Relaxed surfaces of MnFeB3 (Cmcm)

Miller indices refer to the conventional cell with roughly a = 2.9 Å, b = 17.8 Å, c = 3.0 Å. A slab's termination, or an adsorbate's site, needn't be the most stable one. Unless it was free, the lattice is the bulk crystal's, which may come from another functional.

A (010) slab with Mn2 beyond the crystal's formula (48 B, 16 Fe and 18 Mn atoms, net moment 7.1 μB), relaxed in r2SCAN:
82
Lattice="2.9743 0 0 0 11.7569 0 0 0 34.91" pbc="T T F"
Mn 0.744 2.98 7.394
B 2.231 1.625 8.082
B 2.231 4.336 8.084
B 0.744 1.346 8.818
B 0.744 4.597 8.828
Mn 2.231 0.113 9.842
Mn 2.231 5.853 9.84
Mn 2.231 8.865 9.835
Mn 2.231 2.983 9.881
B 0.744 7.374 10.479
B 0.744 10.337 10.488
B 0.744 1.519 10.626
B 0.744 4.436 10.631
B 2.231 7.372 11.496
B 2.231 10.353 11.501
B 2.231 1.544 11.611
B 2.231 4.435 11.607
Fe 0.744 0.01 12.103
Fe 0.744 5.925 12.121
Fe 0.744 8.822 12.098
Fe 0.744 2.969 12.181
Fe 2.231 1.543 13.792
Fe 2.231 4.51 13.785
Fe 2.231 7.472 13.751
Fe 2.231 10.371 13.758
B 0.744 0.062 14.325
B 0.744 3.007 14.334
B 0.744 5.962 14.309
B 0.744 8.903 14.323
B 2.231 0.065 15.287
B 2.231 3.011 15.294
B 2.231 5.966 15.275
B 2.231 8.902 15.281
Mn 0.744 7.426 16.136
Mn 0.744 10.362 16.149
Mn 0.744 1.54 16.164
Mn 0.744 4.48 16.155
B 2.231 0.072 17.019
B 2.231 3.011 17.023
B 2.231 5.955 17.006
B 2.231 8.894 17.011
B 0.744 0.066 17.899
B 0.744 3.006 17.904
B 0.744 5.95 17.887
B 0.744 8.889 17.891
Mn 2.231 7.421 18.746
Mn 2.231 1.535 18.774
Mn 2.231 4.481 18.755
Mn 2.231 10.356 18.761
B 0.744 0.058 19.629
B 0.744 2.995 19.635
B 0.744 5.949 19.616
B 0.744 8.895 19.623
B 2.231 0.058 20.587
B 2.231 2.998 20.601
B 2.231 5.954 20.576
B 2.231 8.899 20.585
Fe 0.744 4.45 21.125
Fe 0.744 7.417 21.118
Fe 0.744 1.489 21.159
Fe 0.744 10.347 21.152
Fe 2.231 5.991 22.729
Fe 2.231 0.139 22.812
Fe 2.231 3.036 22.789
Fe 2.231 8.951 22.807
B 0.744 4.526 23.303
B 0.744 7.416 23.299
B 0.744 1.589 23.414
B 0.744 10.364 23.409
B 2.231 4.524 24.279
B 2.231 7.442 24.284
B 2.231 1.586 24.431
B 2.231 10.381 24.422
Mn 0.744 5.978 25.029
Mn 0.744 0.096 25.075
Mn 0.744 3.107 25.07
Mn 0.744 8.847 25.068
B 2.231 4.364 26.082
B 2.231 7.614 26.092
B 0.744 4.625 26.826
B 0.744 7.336 26.828
Mn 2.231 5.981 27.516

A (010) slab with B4Mn4 beyond the crystal's formula (28 B, 8 Fe and 12 Mn atoms, net moment 0.8 μB), relaxed in r2SCAN:
48
Lattice="2.9743 0 0 0 11.7569 0 0 0 25.8967" pbc="T T F"
Mn 0.744 2.928 7.388
Mn 0.744 5.97 7.374
B 2.231 4.449 7.975
B 2.231 1.581 8.075
B 2.231 7.327 8.056
B 0.744 1.326 8.81
B 0.744 7.572 8.796
B 0.744 4.448 8.931
Mn 2.231 0.107 9.849
Mn 2.231 2.991 9.83
Mn 2.231 5.914 9.816
Mn 2.231 8.803 9.826
B 0.744 10.329 10.433
B 0.744 1.503 10.619
B 0.744 7.405 10.598
B 0.744 4.438 10.659
B 2.231 10.329 11.441
B 2.231 1.525 11.619
B 2.231 4.448 11.611
B 2.231 7.4 11.588
Fe 0.744 5.918 12.131
Fe 0.744 8.899 12.099
Fe 0.744 11.728 12.106
Fe 0.744 2.941 12.161
Fe 2.231 7.465 13.735
Fe 2.231 1.508 13.797
Fe 2.231 4.488 13.765
Fe 2.231 10.435 13.791
B 0.744 3.007 14.308
B 0.744 5.958 14.286
B 0.744 8.881 14.278
B 0.744 0.077 14.455
B 2.231 5.969 15.237
B 2.231 3.001 15.299
B 2.231 8.904 15.278
B 2.231 0.078 15.463
Mn 0.744 10.299 16.048
Mn 0.744 1.603 16.07
Mn 0.744 4.492 16.081
Mn 0.744 7.415 16.066
B 2.231 5.959 16.966
B 2.231 2.834 17.101
B 2.231 9.081 17.087
B 0.744 3.079 17.841
B 0.744 8.825 17.821
B 0.744 5.958 17.922
Mn 2.231 4.436 18.522
Mn 2.231 7.478 18.509

A (010) slab (24 B, 8 Fe and 8 Mn atoms), relaxed in r2SCAN:
40
Lattice="2.9743 0 0 0 5.8784 0 0 0 30.6502" pbc="T T F"
Fe 2.231 0.051 7.188
Fe 2.231 2.991 7.188
B 0.744 1.52 7.646
B 0.744 4.459 7.646
B 2.231 1.52 8.633
B 2.231 4.46 8.633
Mn 0.744 0.048 9.538
Mn 0.744 2.987 9.538
B 2.231 1.519 10.377
B 2.231 4.458 10.377
B 0.744 1.515 11.258
B 0.744 4.454 11.258
Mn 2.231 0.046 12.118
Mn 2.231 2.985 12.118
B 0.744 1.512 12.989
B 0.744 4.451 12.989
B 2.231 1.513 13.95
B 2.231 4.452 13.95
Fe 0.744 0.026 14.496
Fe 0.744 2.965 14.496
Fe 2.231 1.563 16.154
Fe 2.231 4.502 16.154
B 0.744 0.076 16.7
B 0.744 3.015 16.7
B 2.231 0.077 17.661
B 2.231 3.016 17.661
Mn 0.744 1.543 18.533
Mn 0.744 4.482 18.533
B 2.231 0.074 19.392
B 2.231 3.013 19.392
B 0.744 0.07 20.273
B 0.744 3.009 20.273
Mn 2.231 1.541 21.112
Mn 2.231 4.48 21.112
B 0.744 0.068 22.017
B 0.744 3.008 22.017
B 2.231 0.069 23.004
B 2.231 3.008 23.004
Fe 0.744 1.537 23.462
Fe 0.744 4.477 23.462

A (010) slab with B8Mn4 beyond the crystal's formula (44 B, 12 Fe and 16 Mn atoms), relaxed in r2SCAN:
72
Lattice="2.9743 0 0 0 11.7569 0 0 0 30.6502" pbc="T T F"
Fe 2.231 0.064 7.282
Fe 2.231 2.972 7.284
B 0.744 1.517 7.708
B 0.744 4.344 7.82
B 0.744 10.448 7.818
B 2.231 4.636 8.531
B 2.231 10.153 8.528
B 2.231 1.517 8.714
Mn 0.744 0.074 9.613
Mn 0.744 2.958 9.613
Mn 0.744 5.861 9.58
Mn 0.744 8.929 9.576
B 2.231 7.396 10.244
B 2.231 1.518 10.446
B 2.231 4.457 10.378
B 2.231 10.335 10.375
B 0.744 7.391 11.164
B 0.744 1.515 11.317
B 0.744 4.438 11.273
B 0.744 10.345 11.27
Mn 2.231 5.939 12.091
Mn 2.231 8.843 12.087
Mn 2.231 0.038 12.164
Mn 2.231 2.991 12.167
B 0.744 7.385 12.936
B 0.744 1.517 13.036
B 0.744 4.45 12.997
B 0.744 10.331 12.992
B 2.231 7.385 13.903
B 2.231 1.521 13.995
B 2.231 4.456 13.965
B 2.231 10.328 13.955
Fe 0.744 0.031 14.516
Fe 0.744 2.978 14.529
Fe 0.744 5.908 14.48
Fe 0.744 8.825 14.467
Fe 2.231 7.429 16.121
Fe 2.231 10.375 16.135
Fe 2.231 1.582 16.184
Fe 2.231 4.498 16.17
B 0.744 0.078 16.695
B 0.744 3.022 16.747
B 0.744 5.951 16.686
B 0.744 8.886 16.655
B 2.231 8.889 17.615
B 2.231 0.076 17.658
B 2.231 3.021 17.714
B 2.231 5.957 17.654
Mn 0.744 7.415 18.483
Mn 0.744 10.368 18.486
Mn 0.744 1.563 18.563
Mn 0.744 4.467 18.56
B 2.231 8.891 19.334
B 2.231 0.061 19.38
B 2.231 5.968 19.377
B 2.231 3.015 19.486
B 0.744 8.888 20.205
B 0.744 0.071 20.275
B 0.744 5.95 20.272
B 0.744 3.011 20.407
Mn 2.231 7.448 21.037
Mn 2.231 10.333 21.037
Mn 2.231 1.478 21.074
Mn 2.231 4.545 21.07
B 0.744 8.889 21.936
B 0.744 0.253 22.122
B 0.744 5.77 22.119
B 2.231 6.062 22.831
B 2.231 11.716 22.832
B 2.231 8.89 22.942
Fe 0.744 7.435 23.366
Fe 0.744 10.343 23.368

A (010) slab with B2Fe2 beyond the crystal's formula (20 B, 8 Fe and 6 Mn atoms, net moment 8.1 μB), relaxed in r2SCAN:
34
Lattice="2.9743 0 0 0 5.8784 0 0 0 29.7033" pbc="T T F"
Mn 2.231 2.956 7.373
B 0.744 1.525 7.973
B 0.744 4.346 8.018
B 2.231 1.294 8.78
B 2.231 4.577 8.816
Fe 0.744 0.004 9.457
Fe 0.744 2.839 9.623
Fe 2.231 1.531 11.142
Fe 2.231 4.459 11.155
B 0.744 0.016 11.693
B 0.744 2.991 11.759
B 2.231 0.022 12.665
B 2.231 2.978 12.691
Mn 0.744 1.491 13.541
Mn 0.744 4.436 13.555
B 2.231 0.029 14.403
B 2.231 2.963 14.421
B 0.744 0.023 15.282
B 0.744 2.958 15.301
Mn 2.231 4.429 16.148
Mn 2.231 1.496 16.162
B 0.744 0.009 17.012
B 0.744 2.965 17.038
B 2.231 5.875 17.944
B 2.231 2.97 18.01
Fe 0.744 4.407 18.548
Fe 0.744 1.456 18.561
Fe 2.231 0.147 20.08
Fe 2.231 2.982 20.246
B 0.744 1.693 20.924
B 0.744 4.289 20.887
B 2.231 1.462 21.731
B 2.231 4.519 21.685
Mn 0.744 0.031 22.331

A (010) slab with B6Fe4 beyond the crystal's formula (42 B, 16 Fe and 12 Mn atoms, net moment 1 μB), relaxed in r2SCAN:
70
Lattice="2.9743 0 0 0 11.7569 0 0 0 33.1875" pbc="T T F"
B 2.231 0.039 7.436
B 0.744 0.032 7.907
Mn 2.231 10.273 9.024
Mn 2.231 1.515 9.059
B 0.744 0.001 9.741
B 0.744 2.897 9.728
B 0.744 8.877 9.705
B 2.231 3.183 10.426
B 2.231 8.64 10.437
B 2.231 0.004 10.746
B 2.231 5.885 10.88
Fe 0.744 7.241 11.136
Fe 0.744 4.479 11.203
Fe 0.744 1.436 11.314
Fe 0.744 10.25 11.316
Fe 2.231 0.077 12.922
Fe 2.231 3.065 12.865
Fe 2.231 5.942 12.931
Fe 2.231 8.855 12.883
B 0.744 1.549 13.464
B 0.744 4.48 13.466
B 0.744 7.384 13.459
B 0.744 10.319 13.48
B 2.231 1.544 14.411
B 2.231 4.463 14.43
B 2.231 7.4 14.422
B 2.231 10.325 14.424
Mn 0.744 0.045 15.294
Mn 0.744 2.995 15.279
Mn 0.744 5.932 15.295
Mn 0.744 8.861 15.284
B 2.231 1.531 16.147
B 2.231 4.46 16.156
B 2.231 7.4 16.153
B 2.231 10.328 16.16
B 0.744 1.524 17.027
B 0.744 4.452 17.035
B 0.744 7.393 17.031
B 0.744 10.322 17.04
Mn 2.231 0.051 17.893
Mn 2.231 2.991 17.904
Mn 2.231 5.92 17.892
Mn 2.231 8.857 17.908
B 0.744 1.527 18.763
B 0.744 4.452 18.765
B 0.744 7.389 18.758
B 0.744 10.308 18.777
B 2.231 1.533 19.707
B 2.231 4.468 19.729
B 2.231 7.372 19.721
B 2.231 10.303 19.724
Fe 0.744 0.018 20.265
Fe 0.744 2.998 20.305
Fe 0.744 5.91 20.256
Fe 0.744 8.787 20.323
Fe 2.231 1.603 21.872
Fe 2.231 10.416 21.874
Fe 2.231 7.373 21.985
Fe 2.231 4.611 22.051
B 0.744 5.967 22.307
B 0.744 0.091 22.441
B 0.744 3.212 22.751
B 0.744 8.669 22.761
B 2.231 0.095 23.447
B 2.231 2.976 23.483
B 2.231 8.956 23.459
Mn 0.744 10.337 24.129
Mn 0.744 1.579 24.164
B 2.231 0.063 25.28
B 0.744 0.056 25.752

A (010) slab with B10Mn6 beyond the crystal's formula (40 B, 10 Fe and 16 Mn atoms, net moment 5.5 μB), relaxed in r2SCAN:
66
Lattice="2.9743 0 0 0 11.7569 0 0 0 30.6502" pbc="T T F"
Fe 2.231 0.048 7.316
B 0.744 1.41 7.858
B 0.744 10.443 7.858
B 2.231 1.715 8.57
B 2.231 10.135 8.569
Mn 0.744 2.923 9.611
Mn 0.744 5.927 9.639
Mn 0.744 8.932 9.612
Mn 0.744 0.048 9.657
B 2.231 4.468 10.276
B 2.231 7.385 10.277
B 2.231 1.519 10.413
B 2.231 10.338 10.412
B 0.744 4.44 11.214
B 0.744 7.404 11.215
B 0.744 1.499 11.296
B 0.744 10.351 11.294
Mn 2.231 2.996 12.118
Mn 2.231 5.922 12.119
Mn 2.231 8.849 12.115
Mn 2.231 0.045 12.175
B 0.744 1.517 13.018
B 0.744 4.455 12.963
B 0.744 7.379 12.965
B 0.744 10.335 13.016
B 2.231 4.453 13.928
B 2.231 7.379 13.931
B 2.231 1.524 13.982
B 2.231 10.329 13.976
Fe 0.744 0.037 14.514
Fe 0.744 2.989 14.505
Fe 0.744 5.893 14.492
Fe 0.744 8.822 14.489
Fe 2.231 7.418 16.145
Fe 2.231 10.37 16.136
Fe 2.231 1.584 16.161
Fe 2.231 4.513 16.159
B 0.744 0.077 16.675
B 0.744 3.027 16.72
B 0.744 5.953 16.722
B 0.744 8.883 16.668
B 2.231 0.071 17.635
B 2.231 8.889 17.632
B 2.231 3.028 17.686
B 2.231 5.951 17.688
Mn 0.744 1.557 18.535
Mn 0.744 4.484 18.531
Mn 0.744 7.41 18.532
Mn 0.744 10.362 18.476
B 2.231 0.056 19.356
B 2.231 3.003 19.435
B 2.231 5.966 19.437
B 2.231 8.907 19.355
B 0.744 0.069 20.239
B 0.744 8.887 20.237
B 0.744 3.021 20.373
B 0.744 5.939 20.374
Mn 2.231 1.475 21.039
Mn 2.231 4.48 21.012
Mn 2.231 7.484 21.039
Mn 2.231 10.358 20.993
B 0.744 0.271 22.081
B 0.744 8.691 22.08
B 2.231 8.996 22.792
B 2.231 11.721 22.792
Fe 0.744 10.359 23.335
